Relaxed structures: P21/c LaTaO4(100) on Fm-3m PbTe(110)

2 cells of LaTaO4(100) on 3 of PbTe(110), with [001] along [1-1-2]; the film is strained by +2.2% and +1.3% in the plane and −1.4% along its normal. The learned potential PET-MAD placed the film on the substrate, for up to three pairs of terminations. DFT then relaxed up to 6 Å on each side of the interface, with the rest of the substrate held and the rest of the film rigid, and the same atoms of each slab alone.

The interface (24 La, 96 O, 30 Pb, 24 Ta and 30 Te atoms), relaxed in r2SCAN+rVV10:
204
Lattice="4.6017 6.5078 0 -9.2034 6.5078 0 0 0 57.6" pbc="T T F"
Te -6.905 6.439 6.999
Te -2.303 6.439 6.999
Te 2.298 6.439 6.999
Pb -2.302 3.416 7.176
Pb 2.299 3.416 7.176
Pb -2.302 9.924 7.176
Pb -4.602 6.506 9.107
Pb 0 6.506 9.107
Pb 4.601 6.506 9.107
Te -0.003 3.228 9.229
Te -4.604 9.736 9.229
Te -0.003 9.736 9.229
Pb -2.301 3.254 11.64
Pb 2.301 3.254 11.64
Te -6.902 6.508 11.64
Te -2.301 6.508 11.64
Te 2.301 6.508 11.64
Pb -2.301 9.762 11.64
Pb 0 0 13.941
Te -4.602 3.254 13.941
Te 0 3.254 13.941
Pb -4.602 6.508 13.941
Pb 0 6.508 13.941
Te -4.602 9.762 13.941
Pb -2.301 3.254 16.242
Pb 2.301 3.254 16.242
Te -6.902 6.508 16.242
Te -2.301 6.508 16.242
Te 2.301 6.508 16.242
Pb -2.301 9.762 16.242
Pb 0 0 18.543
Te -4.602 3.254 18.543
Te 0 3.254 18.543
Pb -4.602 6.508 18.543
Pb 0 6.508 18.543
Te -4.602 9.762 18.543
Pb -2.301 3.254 20.844
Pb 2.301 3.254 20.844
Te -6.902 6.508 20.844
Te -2.301 6.508 20.844
Te 2.301 6.508 20.844
Pb -2.301 9.762 20.844
Pb 0 0 23.145
Te -4.602 3.254 23.145
Te 0 3.254 23.145
Pb -4.602 6.508 23.145
Pb 0 6.508 23.145
Te -4.602 9.762 23.145
Pb 2.287 3.242 25.51
Te -6.932 6.475 25.521
Pb -2.307 9.649 25.505
Pb -2.228 3.285 25.558
Te -2.299 6.491 25.552
Te 2.356 6.523 25.65
Pb -4.613 6.342 27.62
Te -4.693 9.689 27.623
Te -0.009 9.759 27.599
Pb -4.505 12.763 27.6
Te 0.097 3.238 27.662
Pb 0.372 6.29 28.131
O 1.749 5.784 30.069
O -7.121 7.34 30.249
La 2.37 3.386 30.278
O -2.336 4.305 30.321
O -2.55 9.063 30.358
O -4.579 6.008 30.53
O -0.227 7.619 30.624
O -4.701 11.107 30.627
La -4.752 3.532 30.848
O 0.161 2.743 30.873
La -0.154 0.325 31.328
La -2.42 6.711 31.275
O -2.215 1.653 31.609
Ta -5.942 6.788 31.628
O -5.09 8.612 31.603
Ta -3.547 9.986 31.641
Ta -1.344 3.49 31.698
O -6.698 4.88 31.739
Ta 1 6.617 31.701
O -0.454 5.315 31.974
O 2.392 5.425 32.603
O -3.11 4.195 32.712
O -7.56 7.395 32.805
O -2.431 8.625 32.828
O -4.835 6.45 33.317
O 0.356 7.567 33.361
O -4.249 10.787 33.399
O -0.515 3.032 33.494
O -2.169 6.355 34.243
O 4.027 6.84 34.238
Ta 0.885 1.87 34.333
Ta 3.32 4.987 34.298
Ta -3.697 5.109 34.314
Ta -1.265 8.306 34.335
O -6.858 9.675 34.296
O -0.601 10.133 34.317
O -2.71 4.047 35.574
La -0.356 5.013 35.597
O 2.01 5.607 35.598
O -7.312 7.301 35.574
La 2.116 8.142 35.595
La -4.958 8.267 35.597
O -2.592 8.861 35.598
La -2.486 11.396 35.595
O -0.102 2.578 35.898
O -4.704 5.832 35.898
O -0.263 7.567 35.897
O -4.865 10.82 35.897
O -1.441 5.569 37.609
O 3.005 7.309 37.615
O -6.043 8.822 37.609
O -1.597 10.563 37.615
La 0.772 1.744 37.921
O -3.589 2.582 37.92
O 0.888 4.276 37.924
La 3.254 4.867 37.908
La -3.829 4.998 37.921
O -8.191 5.836 37.92
O -3.714 7.53 37.924
La -1.348 8.121 37.908
O -1.117 3.007 39.19
Ta -0.437 4.819 39.187
O -5.719 6.261 39.19
O 0.476 6.764 39.174
Ta 1.953 8.006 39.181
Ta -5.039 8.073 39.187
O -4.126 10.018 39.174
Ta -2.648 11.26 39.181
O -2.175 5.528 40.045
O -6.777 8.781 40.045
O 3.189 6.603 40.056
O -1.412 9.857 40.056
O -3.256 2.368 40.813
O 0.591 4.549 40.818
O -7.858 5.622 40.813
O -4.011 7.803 40.818
O 0.302 1.627 41.69
Ta 1.832 3.142 41.686
O -4.3 4.881 41.69
Ta 4.221 6.328 41.684
Ta -2.77 6.396 41.686
O -1.292 7.634 41.693
Ta -0.381 9.582 41.684
O -5.894 10.888 41.693
O -1.82 5.307 42.933
O -6.422 8.561 42.933
La -1.595 2.893 42.954
La -6.197 6.147 42.954
La 0.534 6.272 42.956
O 2.9 6.866 42.957
La -4.067 9.526 42.956
O -1.701 10.12 42.957
O 0.788 3.837 43.257
O -3.814 7.091 43.257
O 0.628 8.826 43.256
O -3.974 12.08 43.256
O -0.706 2.061 44.974
O -5.308 5.314 44.974
O -0.551 6.828 44.968
O -5.153 10.082 44.968
La 1.663 3.003 45.28
O -2.698 3.841 45.279
O 1.778 5.535 45.283
La 4.144 6.126 45.267
La -2.939 6.257 45.28
O -7.3 7.095 45.279
O -2.823 8.789 45.283
La -0.457 9.38 45.267
Ta -1.733 2.749 46.544
Ta -6.335 6.003 46.544
Ta 0.435 6.097 46.548
Ta -4.167 9.351 46.548
O -0.227 4.276 46.581
O -4.829 7.53 46.581
O 1.374 8.025 46.565
O -3.228 11.278 46.565
O -0.49 1.488 47.488
O -5.092 4.742 47.488
O -1.175 6.851 47.48
O -5.777 10.105 47.48
O -2.386 3.686 48.124
O 1.538 5.805 48.129
O -6.987 6.94 48.124
O -3.064 9.059 48.129
O 1.297 2.952 49.139
O -3.305 6.206 49.139
O -0.38 9.019 49.137
O -4.982 12.273 49.137
Ta 0.475 1.024 49.223
Ta -4.127 4.278 49.223
Ta 2.676 4.35 49.222
Ta -1.926 7.604 49.222
La -0.733 4.239 49.853
La -5.335 7.493 49.853
La 1.508 7.536 49.87
La -3.094 10.79 49.87
O -0.879 1.836 50.262
O -5.481 5.09 50.262
O -0.708 6.596 50.257
O -5.31 9.85 50.257
O -2.952 3.687 50.585
O 1.728 5.257 50.586
O -7.553 6.941 50.585
O -2.873 8.511 50.586

The strained slab of P21/c LaTaO4(100) alone (24 La, 96 O and 24 Ta atoms), relaxed in r2SCAN+rVV10:
144
Lattice="4.6017 6.5078 0 -9.2034 6.5078 0 0 0 33.6" pbc="T T F"
O -2.467 4.195 6.654
O 2.074 5.867 6.662
O -7.069 7.448 6.654
O -2.527 9.121 6.662
O 0.063 2.79 6.978
O -4.539 6.044 6.978
O -0.099 7.784 6.981
O -4.7 11.039 6.981
La -0.11 0.371 7.371
La -4.712 3.625 7.371
La 2.278 3.559 7.381
La -2.324 6.813 7.38
Ta -1.319 3.563 8.016
Ta 1.09 6.741 8.018
Ta -5.92 6.816 8.016
Ta -3.512 9.994 8.018
O -2.104 1.668 8.101
O -6.705 4.922 8.102
O -0.435 5.369 8.1
O -5.037 8.623 8.099
O -3.038 4.196 9.104
O 2.247 5.326 9.117
O -7.64 7.45 9.104
O -2.354 8.58 9.117
O -0.321 3.156 9.755
O -4.922 6.41 9.755
O 0.375 7.545 9.759
O -4.227 10.798 9.759
O -2.177 6.359 10.648
O 4.012 6.863 10.642
O -6.778 9.613 10.648
O -0.59 10.117 10.642
Ta 0.914 1.868 10.694
Ta 3.352 5.026 10.694
Ta -3.688 5.122 10.694
Ta -1.25 8.28 10.694
O -2.703 4.035 11.942
O -7.305 7.288 11.942
La -0.349 5 11.966
O 2.017 5.594 11.966
La 2.123 8.129 11.963
La -4.95 8.254 11.966
O -2.584 8.848 11.966
La -2.479 11.383 11.963
O -0.095 2.565 12.266
O -4.697 5.819 12.266
O -0.255 7.554 12.265
O -4.857 10.808 12.265
O -1.434 5.556 13.977
O 3.013 7.296 13.983
O -6.036 8.809 13.977
O -1.589 10.55 13.983
La 0.78 1.731 14.289
O -3.581 2.569 14.288
O 0.895 4.263 14.293
La 3.261 4.854 14.277
La -3.822 4.985 14.289
O -8.183 5.823 14.288
O -3.707 7.517 14.293
La -1.34 8.108 14.277
O 0.483 6.751 15.542
Ta 1.961 7.993 15.549
O -4.118 10.005 15.542
Ta -2.641 11.247 15.549
O -1.11 2.994 15.558
Ta -0.429 4.806 15.556
O -5.712 6.248 15.558
Ta -5.031 8.06 15.556
O -2.168 5.515 16.413
O 3.197 6.59 16.425
O -6.77 8.769 16.413
O -1.405 9.844 16.425
O -3.248 2.355 17.181
O 0.598 4.536 17.186
O -7.85 5.609 17.181
O -4.003 7.79 17.186
O 0.309 1.614 18.059
Ta 1.839 3.129 18.054
O -4.293 4.868 18.059
Ta 4.228 6.315 18.052
Ta -2.763 6.383 18.054
O -1.284 7.621 18.061
Ta -0.374 9.569 18.052
O -5.886 10.875 18.061
La -1.588 2.881 19.322
O -1.813 5.294 19.301
La -6.19 6.134 19.322
La 0.542 6.259 19.325
O 2.908 6.853 19.325
O -6.414 8.548 19.301
La -4.06 9.513 19.325
O -1.694 10.107 19.325
O 0.796 3.824 19.625
O -3.806 7.078 19.625
O 0.635 8.813 19.624
O -3.967 12.067 19.624
O -0.699 2.048 21.342
O -5.301 5.302 21.342
O -0.544 6.815 21.336
O -5.145 10.069 21.336
La 1.67 2.99 21.648
O -2.691 3.828 21.647
La 4.152 6.113 21.635
La -2.932 6.244 21.648
O -7.293 7.082 21.647
La -0.45 9.367 21.635
O 1.786 5.522 21.651
O -2.816 8.776 21.651
Ta -1.726 2.736 22.912
O -0.22 4.263 22.949
Ta -6.327 5.99 22.912
Ta 0.442 6.084 22.916
O -4.822 7.517 22.949
O 1.381 8.012 22.933
Ta -4.159 9.338 22.916
O -3.22 11.265 22.933
O -1.168 6.838 23.849
O -5.769 10.092 23.849
O -0.483 1.475 23.857
O -5.085 4.729 23.857
O -2.378 3.673 24.493
O 1.545 5.792 24.497
O -6.98 6.927 24.493
O -3.056 9.046 24.497
O 1.304 2.939 25.508
O -3.298 6.193 25.508
O -0.373 9.006 25.506
O -4.975 12.26 25.506
Ta 0.482 1.011 25.592
Ta -4.12 4.265 25.592
Ta 2.683 4.337 25.59
Ta -1.919 7.591 25.59
La -0.726 4.226 26.221
La -5.328 7.48 26.221
La 1.516 7.523 26.239
La -3.086 10.777 26.239
O -0.872 1.823 26.63
O -5.474 5.077 26.63
O -0.701 6.583 26.625
O -5.303 9.837 26.625
O -2.944 3.674 26.953
O 1.736 5.244 26.954
O -7.546 6.928 26.953
O -2.866 8.498 26.954
